Relaxed structures: R-3m TlSbTe2(01-12) on F-43m InP(110)

4 cells of TlSbTe2(01-12) on 6 of InP(110), with [01-1-1] along [1-10]; the film is strained by +1.9% and −0.8% in the plane and −0.7% along its normal. The learned potential PET-MAD placed the film on the substrate, for up to three pairs of terminations. DFT then relaxed up to 6 Å on each side of the interface, with the rest of the substrate held and the rest of the film rigid, and the same atoms of each slab alone.

The interface (66 In, 66 P, 28 Sb, 56 Te and 28 Tl atoms), relaxed in r2SCAN+rVV10:
244
Lattice="8.3241 0 0 0 17.658 0 0 0 61.44" pbc="T T F"
P 2.079 4.235 6.52
P 6.241 4.235 6.52
P 2.079 10.121 6.52
P 6.241 10.121 6.52
P 2.079 16.007 6.52
P 6.241 16.007 6.52
In 4.16 5.468 7.181
In 8.322 5.468 7.181
In 4.16 11.354 7.181
In 8.322 11.354 7.181
In 4.16 17.24 7.181
In 8.322 17.24 7.181
In 2.084 2.93 8.741
In 6.246 2.93 8.741
In 2.084 8.816 8.741
In 6.246 8.816 8.741
In 2.084 14.702 8.741
In 6.246 14.702 8.741
P 0.002 1.466 8.84
P 4.164 1.466 8.84
P 0.002 7.352 8.84
P 4.164 7.352 8.84
P 0.002 13.238 8.84
P 4.164 13.238 8.84
P 2.082 4.383 10.874
P 6.244 4.383 10.874
In 0.002 5.865 10.934
In 4.164 5.865 10.934
P 2.082 10.269 10.874
P 6.244 10.269 10.874
In 0.002 11.752 10.934
In 4.164 11.752 10.934
P 2.082 16.155 10.874
P 6.244 16.155 10.874
In 0.002 17.637 10.934
In 4.164 17.637 10.934
P 0 1.472 12.98
P 4.162 1.472 12.98
In 2.081 2.943 12.98
In 6.243 2.943 12.98
P 0 7.357 12.98
P 4.162 7.357 12.98
In 2.081 8.829 12.98
In 6.243 8.829 12.98
P 0 13.243 12.98
P 4.162 13.243 12.98
In 2.081 14.715 12.98
In 6.243 14.715 12.98
In 0 0 15.061
In 4.162 0 15.061
P 2.081 4.415 15.061
P 6.243 4.415 15.061
In 0 5.886 15.061
In 4.162 5.886 15.061
P 2.081 10.3 15.061
P 6.243 10.3 15.061
In 0 11.772 15.061
In 4.162 11.772 15.061
P 2.081 16.186 15.061
P 6.243 16.186 15.061
P 0 1.472 17.142
P 4.162 1.472 17.142
In 2.081 2.943 17.142
In 6.243 2.943 17.142
P 0 7.357 17.142
P 4.162 7.357 17.142
In 2.081 8.829 17.142
In 6.243 8.829 17.142
P 0 13.243 17.142
P 4.162 13.243 17.142
In 2.081 14.715 17.142
In 6.243 14.715 17.142
In 0 0 19.224
In 4.162 0 19.224
P 2.081 4.415 19.224
P 6.243 4.415 19.224
In 0 5.886 19.224
In 4.162 5.886 19.224
P 2.081 10.3 19.224
P 6.243 10.3 19.224
In 0 11.772 19.224
In 4.162 11.772 19.224
P 2.081 16.186 19.224
P 6.243 16.186 19.224
P 0 1.472 21.305
P 4.162 1.472 21.305
In 2.081 2.943 21.305
In 6.243 2.943 21.305
P 0 7.357 21.305
P 4.162 7.357 21.305
In 2.081 8.829 21.305
In 6.243 8.829 21.305
P 0 13.243 21.305
P 4.162 13.243 21.305
In 2.081 14.715 21.305
In 6.243 14.715 21.305
In 8.319 5.836 23.313
P 2.079 4.408 23.37
P 6.242 4.389 23.391
In 4.164 5.852 23.354
P 2.088 10.307 23.404
P 6.236 10.314 23.398
In 0.002 11.787 23.381
In 4.153 11.81 23.423
P 2.079 16.166 23.401
P 6.237 16.16 23.427
In 4.156 17.646 23.371
In 0.003 17.652 23.396
P 4.16 1.55 25.371
P 0.048 7.357 25.365
In 6.242 8.707 25.385
P 0.025 1.429 25.472
In 6.301 2.93 25.511
In 2.063 2.963 25.478
P 4.161 7.294 25.451
In 2.124 8.822 25.491
P 8.309 13.323 25.469
P 4.085 13.253 25.559
In 6.164 14.727 25.569
In 2.063 14.854 25.605
In 0.056 5.53 27.061
In 0.069 11.418 27.069
In 3.963 0.079 27.406
P 6.203 10.22 27.443
In 4.315 5.723 27.46
In 4.023 11.585 27.477
P 6.198 16.448 27.496
P 6.367 4.22 27.705
P 2.16 4.318 27.673
P 2.013 10.046 27.731
In 0.12 0.183 27.77
P 2.042 16.13 27.78
Tl 0.174 2.687 29.427
Te 5.651 15.38 29.687
Te 4.142 1.708 29.761
Te 4.522 7.155 29.931
Sb 6.18 9.477 29.952
Te 4.473 11.694 30.303
Tl 2.029 9.284 30.809
Tl 2.621 16.487 30.751
Tl 2.466 4.676 30.905
Sb 6.298 0.253 31.019
Sb 7.103 4.635 31.64
Sb 7.352 13.45 31.822
Te 0.117 6.867 32.726
Te 0.094 2.492 33.01
Te 0.107 15.81 33.028
Te 4.828 9.147 33.228
Te 0.221 11.245 33.164
Te 4.671 0.187 33.342
Te 4.886 13.614 33.257
Te 4.724 4.659 33.398
Tl 1.711 4.788 34.891
Sb 5.983 7.035 34.878
Tl 1.998 9.046 34.923
Tl 1.809 13.543 34.923
Sb 6.078 11.22 34.995
Sb 6.078 15.729 35.004
Tl 1.822 0.339 35.071
Sb 6.13 2.537 35.067
Te 7.354 0.283 36.741
Te 7.354 4.697 36.741
Te 7.354 9.112 36.741
Te 7.354 13.526 36.741
Te 3.64 2.499 36.854
Te 3.64 6.914 36.854
Te 3.64 11.329 36.854
Te 3.64 15.743 36.854
Sb 4.88 0.291 38.616
Tl 0.718 2.496 38.616
Sb 4.88 4.706 38.616
Tl 0.718 6.911 38.616
Sb 4.88 9.12 38.616
Tl 0.718 11.325 38.616
Sb 4.88 13.535 38.616
Tl 0.718 15.74 38.616
Te 6.12 2.49 40.371
Te 6.12 6.904 40.371
Te 6.12 11.319 40.371
Te 6.12 15.733 40.371
Te 2.406 0.292 40.484
Te 2.406 4.707 40.484
Te 2.406 9.121 40.484
Te 2.406 13.536 40.484
Tl 7.808 0.289 42.246
Sb 3.645 2.499 42.246
Tl 7.808 4.704 42.246
Sb 3.645 6.913 42.246
Tl 7.808 9.118 42.246
Sb 3.645 11.328 42.246
Tl 7.808 13.533 42.246
Sb 3.645 15.742 42.246
Te 4.886 0.283 44.002
Te 4.886 4.697 44.002
Te 4.886 9.112 44.002
Te 4.886 13.526 44.002
Te 1.172 2.499 44.114
Te 1.172 6.914 44.114
Te 1.172 11.329 44.114
Te 1.172 15.743 44.114
Sb 2.411 0.291 45.877
Tl 6.574 2.496 45.877
Sb 2.411 4.706 45.877
Tl 6.574 6.911 45.877
Sb 2.411 9.12 45.877
Tl 6.574 11.325 45.877
Sb 2.411 13.535 45.877
Tl 6.574 15.74 45.877
Te 3.652 2.49 47.632
Te 3.652 6.904 47.632
Te 3.652 11.319 47.632
Te 3.652 15.733 47.632
Te 8.262 0.292 47.745
Te 8.262 4.707 47.745
Te 8.262 9.121 47.745
Te 8.262 13.536 47.745
Tl 5.424 0.283 49.542
Sb 1.038 2.5 49.513
Tl 5.424 4.697 49.542
Sb 1.038 6.915 49.513
Tl 5.424 9.112 49.542
Sb 1.038 11.329 49.513
Tl 5.424 13.527 49.542
Sb 1.038 15.744 49.513
Te 7.065 2.492 51.331
Te 7.065 6.906 51.331
Te 7.065 11.321 51.331
Te 7.065 15.735 51.331
Te 2.455 0.289 51.362
Te 2.455 4.703 51.362
Te 2.455 9.118 51.362
Te 2.455 13.532 51.362
Sb 0.269 0.293 53.238
Sb 0.269 4.708 53.238
Sb 0.269 9.123 53.238
Sb 0.269 13.537 53.238
Tl 4.066 2.5 53.275
Tl 4.066 6.914 53.275
Tl 4.066 11.329 53.275
Tl 4.066 15.743 53.275
Te 1.246 2.494 54.942
Te 1.246 6.909 54.942
Te 1.246 11.324 54.942
Te 1.246 15.738 54.942

The strained slab of R-3m TlSbTe2(01-12) alone (28 Sb, 56 Te and 28 Tl atoms), relaxed in r2SCAN+rVV10:
112
Lattice="8.3241 0 0 0 17.658 0 0 0 38.4" pbc="T T F"
Te 6.038 2.561 6.518
Te 6.038 6.976 6.518
Te 6.038 11.39 6.518
Te 6.038 15.805 6.518
Sb 7.01 0.355 8.21
Tl 3.281 2.56 8.162
Sb 7.01 4.77 8.21
Tl 3.281 6.974 8.162
Sb 7.01 9.184 8.21
Tl 3.281 11.389 8.162
Sb 7.01 13.599 8.21
Tl 3.281 15.803 8.162
Te 4.847 0.352 10.117
Te 0.219 2.561 10.083
Te 4.847 4.766 10.117
Te 0.219 6.975 10.083
Te 4.847 9.181 10.117
Te 0.219 11.39 10.083
Te 4.847 13.595 10.117
Te 0.219 15.805 10.083
Tl 1.878 0.356 11.875
Sb 6.27 2.559 11.934
Tl 1.878 4.771 11.875
Sb 6.27 6.973 11.934
Tl 1.878 9.185 11.875
Sb 6.27 11.388 11.934
Tl 1.878 13.6 11.875
Sb 6.27 15.803 11.934
Te 7.366 0.35 13.691
Te 7.366 4.765 13.691
Te 7.366 9.179 13.691
Te 7.366 13.594 13.691
Te 3.652 2.567 13.803
Te 3.652 6.981 13.803
Te 3.652 11.396 13.803
Te 3.652 15.81 13.803
Sb 4.892 0.359 15.565
Tl 0.73 2.564 15.565
Sb 4.892 4.773 15.565
Tl 0.73 6.978 15.565
Sb 4.892 9.188 15.565
Tl 0.73 11.393 15.565
Sb 4.892 13.602 15.565
Tl 0.73 15.807 15.565
Te 6.132 2.557 17.321
Te 6.132 6.972 17.321
Te 6.132 11.386 17.321
Te 6.132 15.801 17.321
Te 2.418 0.36 17.433
Te 2.418 4.774 17.433
Te 2.418 9.189 17.433
Te 2.418 13.603 17.433
Tl 7.82 0.357 19.196
Sb 3.657 2.566 19.195
Tl 7.82 4.771 19.196
Sb 3.657 6.981 19.195
Tl 7.82 9.186 19.196
Sb 3.657 11.395 19.195
Tl 7.82 13.6 19.196
Sb 3.657 15.81 19.195
Te 4.898 0.35 20.951
Te 4.898 4.765 20.951
Te 4.898 9.179 20.951
Te 4.898 13.594 20.951
Te 1.184 2.567 21.064
Te 1.184 6.981 21.064
Te 1.184 11.396 21.064
Te 1.184 15.81 21.064
Sb 2.423 0.359 22.826
Tl 6.586 2.564 22.826
Sb 2.423 4.773 22.826
Tl 6.586 6.978 22.826
Sb 2.423 9.188 22.826
Tl 6.586 11.393 22.826
Sb 2.423 13.602 22.826
Tl 6.586 15.807 22.826
Te 3.664 2.557 24.581
Te 3.664 6.972 24.581
Te 3.664 11.386 24.581
Te 3.664 15.801 24.581
Te 8.274 0.36 24.694
Te 8.274 4.774 24.694
Te 8.274 9.189 24.694
Te 8.274 13.603 24.694
Tl 5.436 0.35 26.491
Sb 1.05 2.567 26.462
Tl 5.436 4.765 26.491
Sb 1.05 6.982 26.462
Tl 5.436 9.179 26.491
Sb 1.05 11.396 26.462
Tl 5.436 13.594 26.491
Sb 1.05 15.811 26.462
Te 2.467 0.356 28.311
Te 7.077 2.559 28.281
Te 2.467 4.771 28.311
Te 7.077 6.974 28.281
Te 2.467 9.185 28.311
Te 7.077 11.388 28.281
Te 2.467 13.6 28.311
Te 7.077 15.803 28.281
Sb 0.281 0.361 30.187
Tl 4.078 2.567 30.224
Sb 0.281 4.775 30.187
Tl 4.078 6.982 30.224
Sb 0.281 9.19 30.187
Tl 4.078 11.396 30.224
Sb 0.281 13.604 30.187
Tl 4.078 15.811 30.224
Te 1.258 2.562 31.891
Te 1.258 6.976 31.891
Te 1.258 11.391 31.891
Te 1.258 15.805 31.891
